Relaxed structures from a DFT study of Ta(CH3C(CH2)CH3)F4 adsorbed on Al-terminated Al3Ta(110)

They can include metastable forms and reference structures, such as a clean host or a free molecule. Learned potentials proposed many of the starting structures, and made any amorphous part.

A slab (Al66C4F4H8Ta19), relaxed in rev-vdW-DF2 with the first 48 atoms held:
101
Lattice="10.8783 0 0 -2.7196 12.8247 0 0 0 27.5" pbc="T T F"
Al 1.36 2.138 6
Al 4.079 2.138 6
Al 6.799 2.138 6
Al 9.518 2.138 6
Al -1.36 6.412 6
Al 1.36 6.412 6
Al 4.079 6.412 6
Al 6.799 6.412 6
Al -1.36 10.687 6
Al 1.36 10.687 6
Al 4.079 10.687 6
Al 6.799 10.687 6
Al 0 0 7.36
Ta 2.72 0 7.36
Al 5.439 0 7.36
Ta 8.159 0 7.36
Ta 0 4.275 7.36
Al 2.72 4.275 7.36
Ta 5.439 4.275 7.36
Al 8.159 4.275 7.36
Al 0 8.55 7.36
Ta 2.72 8.55 7.36
Al 5.439 8.55 7.36
Ta 8.159 8.55 7.36
Al 1.36 2.138 8.72
Al 4.079 2.138 8.72
Al 6.799 2.138 8.72
Al 9.518 2.138 8.72
Al -1.36 6.412 8.72
Al 1.36 6.412 8.72
Al 4.079 6.412 8.72
Al 6.799 6.412 8.72
Al -1.36 10.687 8.72
Al 1.36 10.687 8.72
Al 4.079 10.687 8.72
Al 6.799 10.687 8.72
Ta 0 0 10.079
Al 2.72 0 10.079
Ta 5.439 0 10.079
Al 8.159 0 10.079
Al 0 4.275 10.079
Ta 2.72 4.275 10.079
Al 5.439 4.275 10.079
Ta 8.159 4.275 10.079
Ta 0 8.55 10.079
Al 2.72 8.55 10.079
Ta 5.439 8.55 10.079
Al 8.159 8.55 10.079
Al 1.358 2.129 11.396
Al 4.076 2.136 11.414
Al 6.802 2.135 11.409
Al 9.519 2.13 11.396
Al -1.358 6.421 11.396
Al 1.359 6.42 11.396
Al 4.076 6.415 11.412
Al 6.802 6.415 11.413
Al -1.36 10.687 11.414
Al 1.36 10.691 11.417
Al 4.079 10.687 11.422
Al 6.798 10.684 11.416
Ta 2.718 0.009 12.792
Ta 8.16 0.011 12.792
Ta 0 4.275 12.761
Ta 2.719 8.539 12.792
Ta 8.16 8.54 12.792
Al 2.688 4.273 12.945
Ta 5.438 4.276 12.868
Al 8.189 4.277 12.942
Al 0.001 8.571 12.993
Al 8.159 12.804 12.992
Al 5.44 0.019 13.062
Al 5.439 8.532 13.062
Al 1.324 2.125 14.017
Al 9.557 2.126 14.015
Al -1.324 6.425 14.017
Al 1.321 6.424 14.016
Al 4.006 2.103 14.105
Al 6.871 2.109 14.092
Al 4.007 6.446 14.101
Al 6.874 6.446 14.103
Al -1.359 10.687 14.052
Al 1.366 10.689 14.058
Al 4.079 10.688 14.063
Al 6.794 10.686 14.058
Ta 5.433 4.281 15.506
F 4.096 2.808 15.943
F 6.799 2.811 15.91
F 4.081 5.747 15.932
F 6.795 5.732 15.938
H 8.268 3.41 18.067
H 6.492 1.516 18.165
H 5.487 5.551 18.346
H 4.205 4.199 18.39
C 5.259 4.485 18.419
H 7.818 5.043 18.638
H 4.845 1.909 18.736
C 6.221 3.581 18.695
C 7.664 3.969 18.803
C 5.912 2.126 18.877
H 8.059 3.703 19.797
H 6.208 1.797 19.886

A slab (Al66C4F4H8Ta19), relaxed in rev-vdW-DF2 with the first 48 atoms held:
101
Lattice="10.8783 0 0 -2.7196 12.8247 0 0 0 27.5" pbc="T T F"
Al 1.36 2.138 6
Al 4.079 2.138 6
Al 6.799 2.138 6
Al 9.518 2.138 6
Al -1.36 6.412 6
Al 1.36 6.412 6
Al 4.079 6.412 6
Al 6.799 6.412 6
Al -1.36 10.687 6
Al 1.36 10.687 6
Al 4.079 10.687 6
Al 6.799 10.687 6
Al 0 0 7.36
Ta 2.72 0 7.36
Al 5.439 0 7.36
Ta 8.159 0 7.36
Ta 0 4.275 7.36
Al 2.72 4.275 7.36
Ta 5.439 4.275 7.36
Al 8.159 4.275 7.36
Al 0 8.55 7.36
Ta 2.72 8.55 7.36
Al 5.439 8.55 7.36
Ta 8.159 8.55 7.36
Al 1.36 2.138 8.72
Al 4.079 2.138 8.72
Al 6.799 2.138 8.72
Al 9.518 2.138 8.72
Al -1.36 6.412 8.72
Al 1.36 6.412 8.72
Al 4.079 6.412 8.72
Al 6.799 6.412 8.72
Al -1.36 10.687 8.72
Al 1.36 10.687 8.72
Al 4.079 10.687 8.72
Al 6.799 10.687 8.72
Ta 0 0 10.079
Al 2.72 0 10.079
Ta 5.439 0 10.079
Al 8.159 0 10.079
Al 0 4.275 10.079
Ta 2.72 4.275 10.079
Al 5.439 4.275 10.079
Ta 8.159 4.275 10.079
Ta 0 8.55 10.079
Al 2.72 8.55 10.079
Ta 5.439 8.55 10.079
Al 8.159 8.55 10.079
Al 1.359 2.131 11.429
Al 4.077 2.131 11.422
Al 6.797 2.144 11.393
Al 9.521 2.146 11.394
Al -1.357 6.42 11.416
Al 1.36 6.414 11.421
Al 4.078 6.404 11.417
Al 6.8 6.411 11.414
Al -1.36 10.696 11.446
Al 1.356 10.694 11.423
Al 4.077 10.681 11.393
Al 6.8 10.678 11.377
Ta 2.707 0.002 12.824
Ta 8.16 -0.001 12.755
Ta 0.002 4.269 12.795
Ta 5.445 4.254 12.786
Ta 2.724 8.563 12.795
Ta 8.156 8.565 12.782
Al 5.448 0.001 12.942
Al 10.864 -0.001 12.977
Al 2.724 4.222 13.047
Al 8.163 4.295 12.985
Al 5.441 8.52 12.983
Al 0.001 8.607 13.055
Al 6.838 2.148 14.012
Al 9.496 2.15 14.009
Al 4.121 10.678 14.009
Al 6.779 10.672 13.972
Al 4.132 2.104 14.119
Al -1.354 6.42 14.053
Al 1.366 6.415 14.055
Al 4.082 6.403 14.057
Al 6.803 6.411 14.052
Al 1.418 10.716 14.123
Al 1.313 2.12 14.15
Al -1.374 10.718 14.201
F 4.033 1.617 15.83
H 7.454 12.691 15.804
F 1.361 11.164 15.87
F 1.468 1.703 15.969
Ta -0.144 12.741 15.959
H 8.603 10.237 16.16
C -1.408 10.865 16.436
H -0.679 10.215 16.944
C 7.67 12.62 16.882
C -1.815 12.1 17.186
H 10.253 0.801 17.309
H 6.902 11.96 17.329
F 3.566 -0.001 17.566
C -1.57 12.09 18.691
H -0.618 11.616 18.958
H 1.152 0.286 19.102
H -2.386 11.533 19.187

A slab (Al66C4F4H8Ta19), relaxed in rev-vdW-DF2 with the first 48 atoms held:
101
Lattice="10.8783 0 0 -2.7196 12.8247 0 0 0 27.5" pbc="T T F"
Al 1.36 2.138 6
Al 4.079 2.138 6
Al 6.799 2.138 6
Al 9.518 2.138 6
Al -1.36 6.412 6
Al 1.36 6.412 6
Al 4.079 6.412 6
Al 6.799 6.412 6
Al -1.36 10.687 6
Al 1.36 10.687 6
Al 4.079 10.687 6
Al 6.799 10.687 6
Al 0 0 7.36
Ta 2.72 0 7.36
Al 5.439 0 7.36
Ta 8.159 0 7.36
Ta 0 4.275 7.36
Al 2.72 4.275 7.36
Ta 5.439 4.275 7.36
Al 8.159 4.275 7.36
Al 0 8.55 7.36
Ta 2.72 8.55 7.36
Al 5.439 8.55 7.36
Ta 8.159 8.55 7.36
Al 1.36 2.138 8.72
Al 4.079 2.138 8.72
Al 6.799 2.138 8.72
Al 9.518 2.138 8.72
Al -1.36 6.412 8.72
Al 1.36 6.412 8.72
Al 4.079 6.412 8.72
Al 6.799 6.412 8.72
Al -1.36 10.687 8.72
Al 1.36 10.687 8.72
Al 4.079 10.687 8.72
Al 6.799 10.687 8.72
Ta 0 0 10.079
Al 2.72 0 10.079
Ta 5.439 0 10.079
Al 8.159 0 10.079
Al 0 4.275 10.079
Ta 2.72 4.275 10.079
Al 5.439 4.275 10.079
Ta 8.159 4.275 10.079
Ta 0 8.55 10.079
Al 2.72 8.55 10.079
Ta 5.439 8.55 10.079
Al 8.159 8.55 10.079
Al 1.361 2.142 11.411
Al 4.083 2.141 11.421
Al 6.798 2.134 11.421
Al 9.516 2.131 11.412
Al -1.359 6.407 11.4
Al 1.36 6.418 11.408
Al 6.796 6.404 11.388
Al -1.358 10.694 11.404
Al 1.358 10.682 11.424
Al 4.076 10.682 11.42
Al 6.798 10.692 11.393
Al 4.076 6.42 11.463
Ta 2.716 0.004 12.787
Ta -0.009 4.277 12.768
Ta 5.441 4.297 12.809
Ta 2.698 8.546 12.819
Ta 8.166 8.55 12.766
Ta 5.439 12.797 12.797
Al 5.457 8.541 12.902
Al -0.002 0.015 12.988
Al 2.732 4.321 13.008
Al 8.157 4.253 12.987
Al -0.017 8.565 13.023
Al 2.724 12.785 13.027
Al 1.355 2.148 14.047
Al 6.831 6.402 14
Al 9.485 6.4 14.026
Al -1.384 10.704 14.033
Al 6.835 10.69 14.014
Al 4.08 2.14 14.062
Al 6.793 2.135 14.063
Al 9.51 2.132 14.051
Al 1.279 6.328 14.086
Al 4.135 10.607 14.122
Al 1.304 10.747 14.141
Al 4.126 6.558 14.241
F 1.783 6.361 15.81
Ta 2.519 8.466 15.789
F 4.091 9.909 15.833
F 1.729 10.529 15.893
H 5.383 7.341 16.285
C 4.34 7.01 16.413
F 0.743 8.4 16.458
H 4.296 5.918 16.563
C 3.658 7.782 17.513
H 5.267 9.272 17.655
H 2.134 6.251 17.989
C 4.553 8.738 18.292
C 2.81 6.957 18.483
H 3.959 9.486 18.842
H 5.131 8.165 19.04
H 3.481 6.377 19.144
H 2.205 7.617 19.123

A slab (Al66C4F4H8Ta19), relaxed in rev-vdW-DF2 with the first 48 atoms held:
101
Lattice="10.8783 0 0 -2.7196 12.8247 0 0 0 27.5" pbc="T T F"
Al 1.36 2.138 6
Al 4.079 2.138 6
Al 6.799 2.138 6
Al 9.518 2.138 6
Al -1.36 6.412 6
Al 1.36 6.412 6
Al 4.079 6.412 6
Al 6.799 6.412 6
Al -1.36 10.687 6
Al 1.36 10.687 6
Al 4.079 10.687 6
Al 6.799 10.687 6
Al 0 0 7.36
Ta 2.72 0 7.36
Al 5.439 0 7.36
Ta 8.159 0 7.36
Ta 0 4.275 7.36
Al 2.72 4.275 7.36
Ta 5.439 4.275 7.36
Al 8.159 4.275 7.36
Al 0 8.55 7.36
Ta 2.72 8.55 7.36
Al 5.439 8.55 7.36
Ta 8.159 8.55 7.36
Al 1.36 2.138 8.72
Al 4.079 2.138 8.72
Al 6.799 2.138 8.72
Al 9.518 2.138 8.72
Al -1.36 6.412 8.72
Al 1.36 6.412 8.72
Al 4.079 6.412 8.72
Al 6.799 6.412 8.72
Al -1.36 10.687 8.72
Al 1.36 10.687 8.72
Al 4.079 10.687 8.72
Al 6.799 10.687 8.72
Ta 0 0 10.079
Al 2.72 0 10.079
Ta 5.439 0 10.079
Al 8.159 0 10.079
Al 0 4.275 10.079
Ta 2.72 4.275 10.079
Al 5.439 4.275 10.079
Ta 8.159 4.275 10.079
Ta 0 8.55 10.079
Al 2.72 8.55 10.079
Ta 5.439 8.55 10.079
Al 8.159 8.55 10.079
Al 1.361 2.144 11.417
Al 4.08 2.137 11.421
Al 6.798 2.13 11.418
Al 9.519 2.137 11.416
Al -1.358 6.405 11.398
Al 1.361 6.417 11.425
Al 4.079 6.417 11.417
Al 6.798 6.406 11.393
Al -1.359 10.693 11.395
Al 1.36 10.683 11.419
Al 4.078 10.683 11.422
Al 6.798 10.694 11.399
Ta 0.003 4.291 12.797
Ta 5.446 4.287 12.796
Ta 2.717 8.549 12.782
Ta 8.16 8.55 12.767
Ta -0.004 12.814 12.795
Ta 5.437 12.806 12.799
Al 5.448 8.544 12.946
Al 10.874 0.016 12.989
Al 8.165 4.256 12.987
Al -0.008 8.557 12.955
Al 2.725 4.332 13.068
Al 2.716 12.768 13.067
Al 6.838 6.4 14.008
Al 9.505 6.409 14.019
Al -1.392 10.699 14.012
Al 6.814 10.687 14.023
Al 1.367 2.141 14.055
Al 4.08 2.137 14.055
Al 6.793 2.134 14.056
Al 9.519 2.137 14.056
Al 1.33 6.468 14.132
Al 4.129 6.462 14.106
Al 1.319 10.649 14.113
Al 4.114 10.619 14.125
F 4.15 6.995 15.867
F 1.365 10.185 15.894
F 1.415 6.95 16.012
Ta 2.701 8.539 16.085
F 4.03 10.042 16.058
C 1.97 8.78 18.114
H 2.396 6.08 18.164
H 4.176 6.119 18.201
C 3.253 8.095 18.184
H 1.051 8.225 18.341
H 5.403 8.445 18.284
H 1.912 9.839 18.395
H 4.423 9.919 18.499
C 3.266 6.623 18.56
C 4.466 8.841 18.711
H 3.245 6.526 19.661
H 4.53 8.72 19.808

A slab (Al66C4F4H8Ta19), relaxed in rev-vdW-DF2 with the first 48 atoms held:
101
Lattice="10.8783 0 0 -2.7196 12.8247 0 0 0 27.5" pbc="T T F"
Al 1.36 2.138 6
Al 4.079 2.138 6
Al 6.799 2.138 6
Al 9.518 2.138 6
Al -1.36 6.412 6
Al 1.36 6.412 6
Al 4.079 6.412 6
Al 6.799 6.412 6
Al -1.36 10.687 6
Al 1.36 10.687 6
Al 4.079 10.687 6
Al 6.799 10.687 6
Al 0 0 7.36
Ta 2.72 0 7.36
Al 5.439 0 7.36
Ta 8.159 0 7.36
Ta 0 4.275 7.36
Al 2.72 4.275 7.36
Ta 5.439 4.275 7.36
Al 8.159 4.275 7.36
Al 0 8.55 7.36
Ta 2.72 8.55 7.36
Al 5.439 8.55 7.36
Ta 8.159 8.55 7.36
Al 1.36 2.138 8.72
Al 4.079 2.138 8.72
Al 6.799 2.138 8.72
Al 9.518 2.138 8.72
Al -1.36 6.412 8.72
Al 1.36 6.412 8.72
Al 4.079 6.412 8.72
Al 6.799 6.412 8.72
Al -1.36 10.687 8.72
Al 1.36 10.687 8.72
Al 4.079 10.687 8.72
Al 6.799 10.687 8.72
Ta 0 0 10.079
Al 2.72 0 10.079
Ta 5.439 0 10.079
Al 8.159 0 10.079
Al 0 4.275 10.079
Ta 2.72 4.275 10.079
Al 5.439 4.275 10.079
Ta 8.159 4.275 10.079
Ta 0 8.55 10.079
Al 2.72 8.55 10.079
Ta 5.439 8.55 10.079
Al 8.159 8.55 10.079
Al 1.357 2.13 11.417
Al 4.079 2.138 11.415
Al 6.801 2.144 11.419
Al 9.517 2.137 11.422
Al -1.36 6.417 11.421
Al 1.358 6.406 11.398
Al 4.08 6.406 11.393
Al 6.8 6.417 11.421
Al -1.36 10.682 11.417
Al 1.359 10.694 11.394
Al 4.081 10.694 11.398
Al 6.8 10.684 11.423
Ta -0.002 4.285 12.798
Ta 5.436 4.294 12.795
Ta 2.719 8.55 12.767
Ta 8.165 8.55 12.78
Ta 0.002 12.809 12.79
Ta 5.439 12.811 12.803
Al 5.431 8.55 12.944
Al 5.441 0.018 12.989
Al 2.716 4.257 12.989
Al 0.01 8.55 12.961
Al 8.155 4.334 13.066
Al 8.158 12.765 13.065
Al 1.379 6.405 14.019
Al 4.049 6.405 14.012
Al 1.387 10.697 14.013
Al 4.056 10.691 14.019
Al 1.355 2.13 14.054
Al 4.079 2.138 14.053
Al 6.802 2.144 14.057
Al 9.517 2.137 14.057
Al -1.327 6.455 14.123
Al 6.753 6.475 14.116
Al 6.761 10.618 14.132
Al -1.318 10.651 14.108
F 6.787 7.017 15.9
F -1.409 10.22 15.922
F -1.444 6.879 15.973
F 6.838 10.083 15.967
Ta 8.216 8.55 16.073
C 9.033 8.621 18.076
C 7.586 8.408 18.193
H 7.718 6.222 18.25
H -1.173 7.791 18.327
H -1.441 9.604 18.347
H 6.063 6.858 18.374
H 5.694 9.472 18.411
H 7.12 10.533 18.429
C 7.11 7.043 18.658
C 6.744 9.547 18.737
H 7.175 6.987 19.76
H 6.753 9.52 19.842
